Relaxed surfaces of Ti2BC (Cmcm)

Miller indices refer to the conventional cell with roughly a = 3.1 Å, b = 18.0 Å, c = 3.0 Å. A slab's termination, or an adsorbate's site, needn't be the most stable one. Unless it was free, the lattice is the bulk crystal's, which may come from another functional.

A (010) slab (4 B, 4 C and 8 Ti atoms), relaxed in r2SCAN with the first 7 atoms held:
16
Lattice="3.0399 0 0 0 3.1657 0 0 0 30.1254" pbc="T T F"
C 2.28 0 11.875
Ti 0.76 1.583 11.928
Ti 2.28 0 13.973
C 0.76 1.583 14.027
Ti 0.76 1.583 16.099
B 2.28 0 16.845
B 0.76 0 17.805
Ti 0.76 0 7.4
B 2.28 1.583 8.103
B 0.76 1.583 9.04
Ti 2.28 0 9.8
Ti 2.28 1.583 18.539
C 2.28 1.583 20.622
Ti 0.76 0 20.681
Ti 2.28 1.583 22.708
C 0.76 0 22.793

A (111) slab (10 B, 10 C and 20 Ti atoms), relaxed in r2SCAN:
40
Lattice="4.3889 0 0 -1.1417 8.8172 0 0 0 24.3711" pbc="T T F"
B 3.962 0.236 7.434
Ti 1.737 0.903 7.402
C 1.81 2.916 7.712
Ti 3.995 2.962 7.874
C -0.385 5.062 7.951
Ti 1.81 4.948 8.1
Ti -0.472 7.128 8.175
B 1.755 7.941 8.269
B 0.689 8.686 9.493
Ti 4.025 0.614 9.645
C -0.336 2.67 9.896
Ti 1.853 2.69 9.94
C 1.859 4.797 10.144
Ti -0.335 4.757 10.182
Ti 1.852 6.872 10.368
B -0.361 7.591 10.457
B 2.987 8.404 11.697
Ti 1.94 0.318 11.792
Ti -0.262 2.431 12.07
C 1.934 2.378 12.059
C -0.259 4.53 12.312
Ti 1.937 4.477 12.301
Ti -0.265 6.591 12.579
B 1.935 7.322 12.674
B 0.894 8.135 13.914
Ti 4.212 0.037 14.003
C -0.183 2.112 14.227
Ti 2.011 2.152 14.189
Ti -0.178 4.219 14.431
C 2.011 4.238 14.475
Ti 2.039 6.295 14.726
B -0.155 7.04 14.878
B 3.167 7.785 16.102
Ti 1.005 8.598 16.197
Ti -0.134 1.961 16.271
C 2.06 1.847 16.42
Ti 2.069 3.946 16.497
C -0.135 3.993 16.659
B 2.102 6.672 16.937
Ti -0.062 6.006 16.969

A (101) slab (20 B, 20 C and 40 Ti atoms), relaxed in r2SCAN:
80
Lattice="4.3889 0 0 0 17.4976 0 0 0 24.567" pbc="T T F"
Ti 2.831 1.269 7.312
Ti 0.637 7.479 7.312
B 0.607 0.617 7.427
C 2.76 3.3 7.387
C 0.565 5.448 7.387
B 2.801 8.132 7.427
Ti 0.572 3.362 7.54
Ti 2.766 5.387 7.54
B 3.864 9.142 8.384
Ti 1.702 9.96 8.389
C 1.613 12.041 8.41
C 3.808 14.206 8.41
Ti 3.896 16.287 8.389
B 1.67 17.104 8.384
Ti 3.811 12.137 8.572
Ti 1.616 14.109 8.572
B 2.737 0.489 9.512
B 0.542 8.26 9.512
Ti 0.542 1.246 9.577
C 0.518 3.313 9.587
Ti 2.719 3.339 9.629
Ti 0.524 5.41 9.629
C 2.713 5.436 9.587
Ti 2.736 7.503 9.577
B 1.59 9.232 10.6
Ti 3.767 9.956 10.593
C 3.756 12.046 10.614
C 1.562 14.201 10.614
Ti 1.572 16.29 10.593
B 3.785 17.014 10.6
Ti 1.56 12.078 10.656
Ti 3.755 14.169 10.656
B 0.439 0.476 11.735
Ti 2.628 1.214 11.742
Ti 0.434 7.535 11.742
B 2.634 8.273 11.735
Ti 0.441 3.345 11.775
C 2.638 3.292 11.772
Ti 2.636 5.404 11.775
C 0.443 5.457 11.772
B 3.683 9.225 12.832
Ti 1.494 9.963 12.825
C 1.484 12.04 12.795
Ti 3.681 12.094 12.792
Ti 1.486 14.152 12.792
C 3.679 14.206 12.795
Ti 3.688 16.284 12.825
B 1.488 17.021 12.832
Ti 2.562 3.329 13.911
Ti 0.367 5.42 13.911
B 2.532 0.483 13.967
Ti 0.355 1.208 13.974
C 0.366 3.297 13.953
C 2.56 5.452 13.953
Ti 2.55 7.541 13.974
B 0.337 8.266 13.967
Ti 1.403 12.087 14.938
Ti 3.598 14.159 14.938
Ti 3.58 9.994 14.99
C 3.604 12.062 14.98
C 1.41 14.185 14.98
Ti 1.386 16.252 14.99
B 1.385 9.238 15.055
B 3.58 17.009 15.055
Ti 0.311 3.389 15.995
Ti 2.506 5.36 15.995
B 0.258 0.393 16.183
Ti 2.42 1.211 16.178
C 2.509 3.292 16.157
C 0.315 5.457 16.157
Ti 0.226 7.538 16.178
B 2.452 8.356 16.183
Ti 3.55 12.111 17.027
Ti 1.356 14.136 17.027
B 3.515 9.366 17.14
B 1.321 16.881 17.14
C 1.362 12.049 17.18
C 3.557 14.197 17.18
Ti 1.291 10.018 17.255
Ti 3.485 16.228 17.255
